Relaxed structures from a DFT study of In on As's site near the interface of Al2O3 on In-terminated InAs(001)

They can include metastable forms and reference structures, such as a clean host or a free molecule. Learned potentials proposed many of the starting structures, and made any amorphous part.

A periodic cell (Al62As39H2In49O104, charge +4), relaxed in r2SCAN:
256
Lattice="12.2171 0 0 0 12.2171 0 -0.1269 -0.2775 28.9809" pbc="T T T"
In 2.667 0.183 0.305
In 8.963 6.118 0.542
In 6.293 8.71 0.479
In 11.932 9.07 0.463
In 6.167 2.958 0.557
In 9.166 11.867 0.594
As 1.36 4.19 1.404
As 4.416 7.32 1.63
As 4.404 1.487 1.837
As 1.448 10.591 1.769
As 10.706 1.351 1.866
As 10.64 7.434 2.047
As 7.373 10.601 1.964
As 7.537 4.561 2.086
In 0.11 5.838 3.178
In 3.009 8.996 3.186
In 9.151 2.947 3.338
In 2.854 3.029 3.272
In 9.044 9.062 3.342
In 5.915 6.056 3.432
In 0.016 12.098 3.401
In 5.897 12.17 3.419
As 10.71 4.476 4.833
As 1.501 7.478 4.791
As 7.557 1.441 4.876
As 1.487 1.451 4.913
As 4.412 4.471 4.887
As 7.506 7.583 4.905
As 4.438 10.529 4.876
As 10.601 10.595 4.863
In 9.118 6.018 6.265
In 12.149 9.026 6.288
In 5.997 2.971 6.363
In 12.146 2.961 6.376
In 3.041 6.088 6.408
In 6.037 9.116 6.435
In 2.985 12.112 6.405
In 9.057 12.09 6.386
As 10.644 1.416 7.916
As 1.514 4.468 7.891
As 7.523 4.601 7.878
As 10.52 7.595 7.899
As 1.422 10.562 7.885
As 4.512 1.44 7.956
As 4.598 7.535 7.999
As 7.54 10.629 8.014
In 8.8 2.753 9.131
In 0.132 6.243 9.117
In 3.073 9.154 9.371
In 12.127 12.061 9.432
In 6.017 -0.046 9.536
In 3.026 3.005 9.48
In 6.067 6.012 9.612
In 9.018 9.073 9.552
As 1.451 1.42 10.928
As 1.528 7.608 10.934
As 10.559 10.651 10.995
As 7.531 1.589 11.069
As 4.493 4.485 11.095
As 4.445 10.676 11.056
As 7.553 7.56 11.197
In 11.761 5.403 11.942
In 0.022 9.231 12.406
In 9.09 0.034 12.484
In 2.957 0.021 12.597
In 3.038 6.113 12.582
In 5.813 9.029 12.609
In 6.002 3.036 12.713
In 0.093 2.566 12.804
In 8.617 6.603 13.445
As 11.156 7.23 13.711
As 7.359 10.84 13.858
As 1.582 4.332 14.09
As 1.247 10.864 14.052
As 10.529 1.338 14.291
As 4.568 1.36 14.252
As 4.425 7.502 14.27
As 7.281 4.585 14.453
H 8.387 7.871 14.839
In 9.005 9.567 15.345
In 2.912 9.417 15.363
In 8.818 2.832 15.631
In 0.115 5.811 15.639
In 3.371 3.158 15.682
In 6.017 11.955 15.864
In 11.867 11.923 16.013
O 10.933 9.942 16.215
O 4.718 10.125 16.246
O 7.318 1.474 16.266
O 10.609 5.572 16.591
In 6.005 5.838 16.556
O 4.12 4.783 16.729
O 6.787 7.902 16.703
O 1.587 6.579 16.957
Al 5.253 8.685 17.128
O 1.444 -0.083 17.183
O 8.222 10.261 17.219
O 2.437 2.514 17.434
O 1.835 9.435 17.38
O 4.382 7.219 17.519
O 9.433 3.055 17.604
O 7.835 5.316 17.583
Al 9.398 6.213 17.579
O 9.431 8.011 17.64
O 11.608 1.329 17.653
Al 3.151 5.939 17.769
Al 10.743 9.219 17.828
Al 7.276 1.387 18.016
Al 1.106 1.455 18.003
Al 7.733 8.681 18.017
O 6.088 0.069 18.102
Al 1.303 7.928 18.059
Al 1.973 10.933 18.34
O 8.784 0.695 18.619
O 5.971 9.502 18.555
Al 8.771 11.19 18.608
Al 8.42 3.978 18.726
O 10.495 10.717 18.75
Al 10.379 2.019 18.781
O 6.946 2.906 18.847
O 11.954 8.352 18.803
O 3.536 11.147 18.923
Al 5.21 11.083 19.012
Al 2.898 3.035 19.091
O 2.564 4.761 19.06
O 9.559 5.597 19.283
O 2.364 7.269 19.272
O 5.485 5.103 19.411
O 7.494 7.595 19.448
O 1.645 1.886 19.689
O 11.736 3.337 19.652
O 8.124 10.053 19.817
O 0.862 11.396 19.779
Al 6.224 6.484 20.04
O 4.3 2.567 20.074
O 9.353 3.165 20.11
Al 5.822 3.531 20.078
Al 11.303 11.458 20.138
O -0.011 6.027 20.157
O 10.766 0.92 20.319
Al 10.871 4.753 20.266
Al 1.728 5.57 20.437
O 5.17 7.836 20.41
Al 6.533 9.088 20.359
Al 11.6 7.69 20.513
Al 3.445 7.82 20.543
Al 8.928 6.572 20.762
O 9.864 8.069 20.833
O 5.599 10.655 20.77
Al 0.532 2.663 21.001
O 2.933 9.351 21.209
Al 1.638 -0.132 21.3
O 7.356 6.047 21.327
Al 9.955 2.13 21.422
Al 8.963 9.68 21.397
O 3.384 -0.034 21.544
O 1.467 4.133 21.54
O 2.944 6.418 21.487
O 10.622 10.475 21.464
O 5.949 1.008 21.638
Al 4.233 1.561 21.619
O 6.677 3.542 21.62
O 10.072 5.485 21.707
O 0.297 8.174 21.881
Al 4.081 10.528 21.936
O 7.376 8.783 21.987
O 0.986 1.269 22.072
O 8.297 11.176 22.242
O 11.313 2.783 22.321
O 0.842 10.881 22.344
Al 6.59 11.68 22.287
O 8.736 1.663 22.533
Al 1.622 9.278 22.464
Al 7 2.118 22.639
Al 6.995 5.114 22.782
O 3.826 2.61 22.91
O 5.176 5.124 22.962
Al 3.91 6.36 22.956
Al 11.444 10.752 23.044
O 4.772 7.86 23.103
O 5.357 10.834 23.172
Al 1.327 4.53 23.306
O -0.018 5.615 23.408
Al 6.475 8.11 23.427
Al 8.947 0.112 23.513
O 10.844 0.194 23.452
Al -0.012 1.565 23.534
O 8.472 4.406 23.494
Al 10.289 5.207 23.522
O 2.999 10.346 23.567
O 7.106 0.481 23.81
Al -0.016 7.448 23.758
O 1.771 8.173 23.8
Al 4.727 3.683 23.901
O 2.715 5.478 24.016
O 7.131 6.57 24.03
O 11.536 9.356 24.101
O 6.323 2.833 24.173
O 0.927 3.079 24.219
O 10.351 6.87 24.234
Al 4.243 11.268 24.435
O 4.494 0.648 25.034
O 6.529 9.032 24.997
Al 2.671 9.12 25.031
O 8.922 11.233 24.95
Al 8.352 3.612 25.082
O 0.713 0.809 25.152
O 10.118 4.103 25.182
Al 6.465 1.237 25.346
O 4.489 4.518 25.518
O 0.299 7.489 25.639
Al 7.45 10.418 25.576
Al 3.312 5.875 25.686
O 3.57 7.671 25.717
O 8.172 1.975 25.835
Al 1.288 2.404 25.814
Al 7.298 6.38 25.825
O 4.18 10.112 25.772
Al 11.984 9.265 25.856
Al 10.434 6.941 25.99
O 1.439 10.088 25.977
O 7.265 4.588 26.142
Al 5.173 8.379 26.219
O 6.426 11.705 26.243
O 11.394 10.919 26.339
Al 0.712 11.734 26.374
O 8.742 7.089 26.509
Al 4.077 1.379 26.595
O 2.769 2.413 26.627
Al 9.711 11.1 26.575
O 5.63 2.227 26.698
Al 5.653 4.033 26.748
Al 10.912 4.009 26.747
O 5.859 6.847 26.665
O 10.699 8.48 26.887
O 0.17 3.083 26.959
O 2.233 5.619 27.048
O 11.354 5.699 26.995
O 8.38 9.949 26.976
Al 0.71 6.581 27.138
Al 5.064 10.955 27.112
Al 8.722 1.767 27.544
O 3.999 -0.033 27.714
O 9.532 0.207 27.664
O 5.452 9.381 27.739
O 10.034 2.908 27.827
Al 9.09 8.558 27.774
O 0.956 0.348 27.944
H 9.089 5.004 28.072
O 5.004 4.236 28.38
O 0.91 7.603 28.484
In 11.884 2.013 28.731
O 7.567 1.551 28.813
O 10.014 9.786 28.935
In 3.152 5.151 28.974
O 8.036 7.737 28.973

A periodic cell (Al62As39H2In49O104), relaxed in r2SCAN:
256
Lattice="12.2171 0 0 0 12.2171 0 -0.1269 -0.2775 28.9809" pbc="T T T"
In 3.285 5.44 0.017
In 2.687 0.179 0.321
In 8.959 6.127 0.531
In 6.309 8.739 0.492
In 11.941 9.043 0.475
In 6.162 2.971 0.597
In 9.211 11.855 0.622
As 1.361 4.201 1.413
As 4.439 7.323 1.617
As 1.456 10.581 1.764
As 10.725 1.345 1.892
As 4.396 1.491 1.853
As 10.641 7.412 2.047
As 7.393 10.605 1.968
As 7.564 4.565 2.087
In 0.077 5.81 3.229
In 3.008 8.971 3.181
In 2.828 3.02 3.294
In 9.16 2.936 3.369
In 5.92 6.043 3.438
In 9.058 9.05 3.363
In 0.027 12.077 3.42
In 5.894 12.154 3.421
As 1.508 7.459 4.77
As 1.476 1.438 4.923
As 7.553 1.41 4.855
As 10.715 4.429 4.874
As 4.394 4.459 4.858
As 7.524 7.55 4.892
As 4.441 10.498 4.851
As 10.614 10.583 4.857
In 5.958 2.92 6.329
In 9.105 5.982 6.322
In 12.163 9.009 6.289
In 2.987 6.022 6.422
In 6.044 9.072 6.416
In 2.98 12.074 6.392
In 9.082 12.098 6.401
In 12.138 2.906 6.469
As 7.485 4.473 7.791
As 10.644 7.514 7.834
As 4.51 1.37 7.928
As 1.476 4.47 7.922
As 4.544 7.534 7.941
As 1.424 10.562 7.88
As 10.543 1.431 7.966
As 7.558 10.583 7.963
In 2.954 2.9 9.441
In 8.939 3.03 9.426
In 6.032 5.93 9.441
In 12.155 6.022 9.418
In 9.126 9.001 9.403
In 3.061 9.143 9.397
In 12.114 12.099 9.413
In 6.039 12.106 9.511
As 1.589 7.527 10.794
As 10.627 10.545 10.936
As 1.363 1.433 11.009
As 7.544 1.437 11.009
As 4.534 4.359 10.975
In 10.681 4.398 11.022
As 7.615 7.435 10.975
As 4.499 10.62 11.037
In 0.072 9.007 12.281
In 2.978 5.955 12.368
In 9.123 -0.108 12.45
In 6.041 9.005 12.504
In 2.937 -0.035 12.559
In 5.992 2.857 12.611
In 12.083 2.82 12.803
In 8.904 6.113 12.88
As 10.916 7.461 13.848
As 4.42 7.478 13.914
As 7.526 10.654 13.925
As 1.553 4.42 14.025
As 1.422 10.534 13.975
As 4.458 1.362 14.229
As 10.666 1.123 14.269
As 7.4 4.449 14.257
In 9.23 9.122 15.145
In 8.809 2.543 15.398
In 0.052 5.898 15.536
H 8.243 7.669 15.516
In 2.953 9.106 15.525
In 3.258 3.277 15.591
In 5.718 5.995 15.695
In 5.903 11.863 15.714
In 12.023 11.586 15.757
O 7.204 1.314 16.022
O 4.746 10.082 16.128
O 11.02 9.798 16.258
O 4.043 5.001 16.603
O 10.867 5.105 16.711
O 6.428 7.567 16.917
O 1.4 6.702 17.002
O 3.81 7.687 17.141
O 1.175 0.049 17.246
Al 5.185 8.764 17.22
O 8.341 9.786 17.28
O 2.398 2.586 17.368
O 8.929 2.657 17.445
O 1.743 9.611 17.488
Al 3.04 6.107 17.638
O 9.717 7.688 17.581
Al 7.953 8.069 17.646
Al 9.777 5.914 17.726
Al 7.255 1.346 17.791
O 11.463 1.798 17.817
O 8.127 5.313 17.81
O 6.013 0.062 17.949
Al 0.928 1.664 17.946
Al 10.707 9.161 17.861
Al 1.309 8.062 18.136
Al 1.857 11.124 18.403
O 8.659 0.454 18.464
Al 8.675 10.949 18.541
Al 8.198 3.768 18.588
O 5.734 9.618 18.614
Al 9.983 1.751 18.728
O 6.708 2.779 18.749
O 10.44 10.658 18.793
O 11.976 8.434 18.918
O 3.429 11.452 18.931
Al 2.927 3.122 18.988
O 2.592 4.858 18.982
Al 5.106 11.225 19.004
O 2.432 7.344 19.297
O 7.571 7.684 19.355
O 5.502 5.126 19.454
O 10.004 5.866 19.473
O 1.589 2.109 19.618
O 9.193 3.037 19.879
Al 6.358 6.5 19.935
O 0.783 11.516 19.891
O 8.043 10.207 19.962
O 4.222 2.633 20.105
Al 5.784 3.536 20.066
Al 6.564 9.164 20.224
Al 11.191 11.506 20.157
O 10.611 0.931 20.32
O 0.221 6.176 20.343
Al 1.928 5.683 20.445
O 5.258 7.829 20.359
O 11.54 3.39 20.483
Al 11.118 5.035 20.535
Al 3.547 7.914 20.549
Al 11.631 7.817 20.579
Al 9.05 6.616 20.826
O 5.545 10.778 20.776
O 9.889 8.158 20.956
Al 0.823 2.792 21.052
O 2.968 9.423 21.234
O 7.455 6.073 21.27
Al 1.533 -0.057 21.422
Al 10.088 2.394 21.378
Al 8.928 9.734 21.445
O 3.082 6.515 21.508
O 10.607 10.532 21.529
O 3.29 0.083 21.626
O 6.689 3.585 21.587
O 1.708 4.224 21.588
O 5.919 1.086 21.666
Al 4.219 1.642 21.657
O 10.107 5.533 21.872
O 7.352 8.81 21.949
Al 4.082 10.65 21.937
O 0.303 8.284 21.965
O 0.827 1.399 22.119
Al 6.596 11.744 22.259
O 8.763 1.679 22.357
O 8.275 11.172 22.351
Al 1.659 9.342 22.515
O 0.843 10.939 22.474
Al 7.068 2.179 22.615
Al 7.078 5.147 22.736
O 3.817 2.703 22.944
O 10.983 2.977 22.932
O 5.268 5.172 22.998
Al 4.024 6.418 22.972
Al 11.419 10.771 23.105
O 4.823 7.929 23.155
O 5.36 10.937 23.183
Al 1.495 4.584 23.367
O 0.126 5.624 23.409
Al 6.534 8.159 23.398
Al 8.978 0.206 23.456
O 10.849 0.222 23.51
O 8.463 4.343 23.523
Al 10.437 4.978 23.589
O 3.017 10.398 23.598
Al 12.069 1.703 23.66
O 7.152 0.583 23.796
Al 0.018 7.44 23.8
O 1.797 8.229 23.841
Al 4.781 3.737 23.922
O 2.838 5.577 24.047
O 7.221 6.621 23.984
O 6.334 2.858 24.185
O 11.497 9.373 24.174
O 1.068 3.147 24.281
O 10.467 6.746 24.293
Al 4.259 11.322 24.455
O 6.574 9.087 24.974
O 8.939 11.343 24.952
O 4.483 0.701 25.058
Al 8.349 3.637 25.13
Al 2.679 9.177 25.068
O 0.64 0.903 25.235
Al 6.489 1.292 25.338
O 10.078 4.157 25.337
Al 7.492 10.477 25.54
O 4.506 4.525 25.553
Al 3.409 5.953 25.729
O 0.375 7.527 25.684
Al 7.324 6.409 25.776
O 3.577 7.753 25.774
O 4.215 10.161 25.786
O 8.179 2.015 25.895
Al 1.313 2.467 25.884
Al 11.996 9.277 25.899
Al 10.455 6.911 26.025
O 1.447 10.152 26.003
O 7.263 4.63 26.163
Al 5.21 8.441 26.181
O 6.451 11.745 26.221
O 11.397 10.924 26.408
Al 0.692 11.784 26.411
O 8.752 7.124 26.488
Al 4.1 1.402 26.636
O 5.845 6.868 26.556
Al 9.716 11.179 26.551
O 5.648 2.251 26.718
O 2.768 2.401 26.746
Al 5.671 4.05 26.777
Al 10.901 4.048 26.873
O 10.74 8.448 26.939
O 8.432 9.976 26.934
O 0.173 3.13 27.018
O 2.293 5.649 27.058
O 11.409 5.727 27.066
Al 5.117 10.986 27.12
Al 0.766 6.608 27.165
Al 8.73 1.793 27.602
O 4.048 -0.021 27.743
O 9.536 0.232 27.695
O 5.519 9.405 27.721
Al 9.107 8.583 27.765
O 10.049 2.917 27.938
O 0.964 0.364 27.987
H 9.119 5.063 28.031
O 5.025 4.263 28.404
O 0.977 7.609 28.528
O 7.55 1.56 28.838
In 11.934 2.045 28.806
O 8.028 7.739 28.933
O 10.011 9.763 28.971

A periodic cell (Al62As39H2In49O104, charge -2), relaxed in r2SCAN:
256
Lattice="12.2171 0 0 0 12.2171 0 -0.1269 -0.2775 28.9809" pbc="T T T"
In 3.287 5.444 0.02
In 2.69 0.168 0.321
In 8.949 6.11 0.514
In 6.311 8.743 0.495
In 11.947 9.026 0.497
In 6.16 2.984 0.615
In 9.236 11.835 0.636
As 1.372 4.19 1.412
As 4.444 7.32 1.615
As 4.401 1.476 1.844
As 1.465 10.568 1.762
As 10.741 1.337 1.889
As 10.638 7.375 2.03
As 7.401 10.596 1.969
As 7.57 4.567 2.097
In 0.065 5.782 3.248
In 3.003 8.952 3.202
In 2.837 2.997 3.302
In 9.167 2.923 3.377
In 9.052 9.004 3.362
In 0.03 12.057 3.43
In 5.894 12.141 3.43
In 5.916 6.038 3.454
As 7.559 1.396 4.844
As 1.504 7.424 4.77
As 4.444 10.479 4.85
As 10.627 10.521 4.824
As 1.487 1.412 4.919
As 4.397 4.44 4.856
As 10.712 4.407 4.893
As 7.516 7.534 4.909
In 5.982 2.921 6.345
In 12.143 8.952 6.314
In 2.973 5.979 6.441
In 9.092 5.963 6.363
In 6.025 9.05 6.449
In 2.982 12.048 6.414
In 9.085 12.032 6.354
In 12.156 2.877 6.484
As 7.509 4.433 7.834
As 10.57 1.323 7.889
As 4.531 1.357 7.911
As 1.463 4.45 7.945
As 4.531 7.488 7.948
As 10.632 7.477 7.877
As 1.428 10.502 7.865
As 7.554 10.58 7.948
In 2.981 2.885 9.44
In 9.052 2.923 9.376
In 9.084 8.987 9.426
In 3.022 9.071 9.427
In 12.131 12.044 9.413
In 6.068 5.942 9.482
In 12.058 5.889 9.502
In 6.045 12.101 9.528
As 1.507 7.479 10.813
As 10.612 10.533 10.944
As 1.464 1.327 10.959
As 7.547 1.448 11.007
As 4.53 4.368 10.986
As 7.549 7.512 11.008
As 4.482 10.594 10.996
In 10.517 4.336 11.117
In 0.022 8.976 12.342
In 2.928 5.933 12.393
In 2.992 -0.071 12.536
In 9.107 -0.107 12.467
In 5.987 9.016 12.473
In 12.101 2.734 12.578
In 6.03 2.908 12.643
In 9.034 5.976 12.622
As 4.393 7.473 13.912
As 10.799 7.521 13.908
As 7.488 10.639 13.918
As 1.455 4.385 13.989
As 1.409 10.568 13.953
As 10.671 1.167 14.241
As 4.462 1.374 14.211
As 7.423 4.542 14.254
In 9.226 9.174 15.161
In 8.78 2.582 15.358
In 3.208 3.29 15.53
In -0.004 5.943 15.497
In 2.943 9.129 15.468
In 5.707 5.971 15.674
H 8.248 7.733 15.715
In 12.005 11.633 15.726
In 5.901 11.867 15.69
O 7.211 1.312 16.014
O 4.719 10.091 16.138
O 11.018 9.872 16.302
O 4.002 4.998 16.573
O 10.88 5.144 16.758
O 1.364 6.699 17.01
O 6.351 7.539 16.958
O 1.169 0.077 17.24
O 3.734 7.706 17.166
Al 5.131 8.76 17.226
O 8.264 9.833 17.264
O 2.402 2.604 17.353
O 8.929 2.667 17.426
O 1.745 9.64 17.491
Al 3.005 6.092 17.585
O 9.731 7.745 17.646
Al 7.94 8.084 17.557
Al 7.262 1.355 17.775
O 11.474 1.841 17.839
Al 9.79 5.968 17.753
Al 0.937 1.69 17.932
O 8.144 5.351 17.86
Al 10.75 9.184 17.881
O 6.015 0.076 17.956
Al 1.342 8.08 18.122
Al 1.851 11.152 18.388
O 8.664 0.469 18.466
Al 8.658 10.959 18.529
Al 8.213 3.78 18.571
O 5.664 9.622 18.627
Al 9.981 1.767 18.714
O 6.723 2.789 18.745
O 10.416 10.659 18.82
O 12.013 8.459 18.935
Al 2.942 3.141 18.963
O 2.595 4.875 18.974
Al 5.087 11.246 18.994
O 3.41 11.501 18.953
O 2.403 7.361 19.338
O 7.557 7.732 19.309
O 5.506 5.133 19.45
O 10.035 5.903 19.496
O 1.608 2.127 19.611
O 9.21 3.061 19.872
Al 6.383 6.514 19.876
O 0.772 11.535 19.889
O 8.025 10.237 19.963
O 4.232 2.647 20.095
Al 5.796 3.547 20.052
Al 6.564 9.164 20.189
Al 11.181 11.522 20.156
O 10.607 0.946 20.322
Al 1.944 5.714 20.432
O 0.23 6.181 20.371
O 5.27 7.821 20.375
O 11.552 3.399 20.515
Al 11.13 5.043 20.545
Al 3.56 7.921 20.543
Al 11.642 7.824 20.573
Al 9.071 6.625 20.842
O 5.544 10.804 20.774
Al 0.851 2.809 21.042
O 9.896 8.171 20.973
O 7.466 6.082 21.237
O 2.982 9.43 21.24
Al 1.53 -0.042 21.411
Al 10.096 2.406 21.372
Al 8.925 9.745 21.43
O 3.1 6.524 21.514
O 10.603 10.548 21.533
O 3.287 0.102 21.634
Al 4.223 1.657 21.644
O 6.696 3.591 21.582
O 1.73 4.24 21.586
O 5.922 1.097 21.667
O 10.111 5.528 21.884
O 7.354 8.819 21.938
Al 4.084 10.671 21.926
O 0.3 8.293 21.973
O 0.827 1.416 22.114
Al 6.595 11.742 22.235
O 8.768 1.686 22.35
O 8.275 11.177 22.353
Al 1.663 9.351 22.509
O 0.847 10.95 22.469
Al 7.074 2.184 22.61
Al 7.09 5.154 22.707
O 3.827 2.715 22.938
O 10.97 2.99 22.956
O 5.286 5.178 23.001
Al 4.042 6.422 22.969
Al 11.423 10.78 23.1
O 4.83 7.932 23.191
O 5.363 10.944 23.177
Al 8.98 0.212 23.45
Al 1.516 4.595 23.361
O 0.141 5.626 23.417
Al 6.545 8.168 23.384
O 10.853 0.232 23.508
O 8.459 4.342 23.518
Al 10.45 4.965 23.59
O 3.015 10.411 23.599
Al 12.071 1.715 23.654
O 7.158 0.588 23.792
Al 0.024 7.445 23.792
O 1.8 8.24 23.837
Al 4.793 3.742 23.919
O 2.855 5.588 24.049
O 7.244 6.63 23.958
O 6.34 2.857 24.184
O 11.499 9.388 24.175
O 1.083 3.154 24.273
O 10.476 6.745 24.284
Al 4.263 11.328 24.447
O 6.588 9.092 24.964
O 8.947 11.35 24.951
O 4.487 0.704 25.051
Al 8.346 3.636 25.123
Al 2.679 9.187 25.064
O 0.639 0.912 25.231
Al 6.495 1.293 25.332
O 10.072 4.164 25.341
Al 7.5 10.481 25.531
O 4.508 4.516 25.551
Al 3.433 5.965 25.732
Al 7.325 6.406 25.749
O 0.381 7.535 25.677
O 3.564 7.769 25.787
O 4.225 10.165 25.776
O 8.185 2.017 25.895
Al 1.318 2.475 25.877
Al 11.997 9.281 25.898
Al 10.454 6.91 26.014
O 1.448 10.162 26
O 7.259 4.631 26.153
Al 5.21 8.448 26.157
O 6.457 11.746 26.216
O 11.4 10.93 26.415
Al 0.693 11.792 26.409
O 5.827 6.859 26.501
O 8.748 7.117 26.472
Al 4.105 1.398 26.633
Al 9.717 11.179 26.554
O 5.651 2.247 26.709
O 2.771 2.395 26.74
Al 5.674 4.042 26.774
Al 10.9 4.051 26.874
O 10.733 8.449 26.919
O 8.435 9.972 26.926
O 0.179 3.14 27.009
O 2.303 5.652 27.051
O 11.414 5.731 27.056
Al 5.127 10.982 27.115
Al 0.774 6.61 27.153
Al 8.733 1.795 27.606
O 4.052 -0.028 27.734
O 9.519 0.224 27.701
O 5.529 9.397 27.705
Al 9.108 8.577 27.758
O 10.062 2.909 27.937
O 0.973 0.369 27.982
H 9.112 5.057 28.005
O 5.028 4.265 28.397
O 0.978 7.614 28.511
O 7.541 1.59 28.828
In 11.96 2.06 28.817
O 8.02 7.727 28.911
O 10.018 9.746 28.963
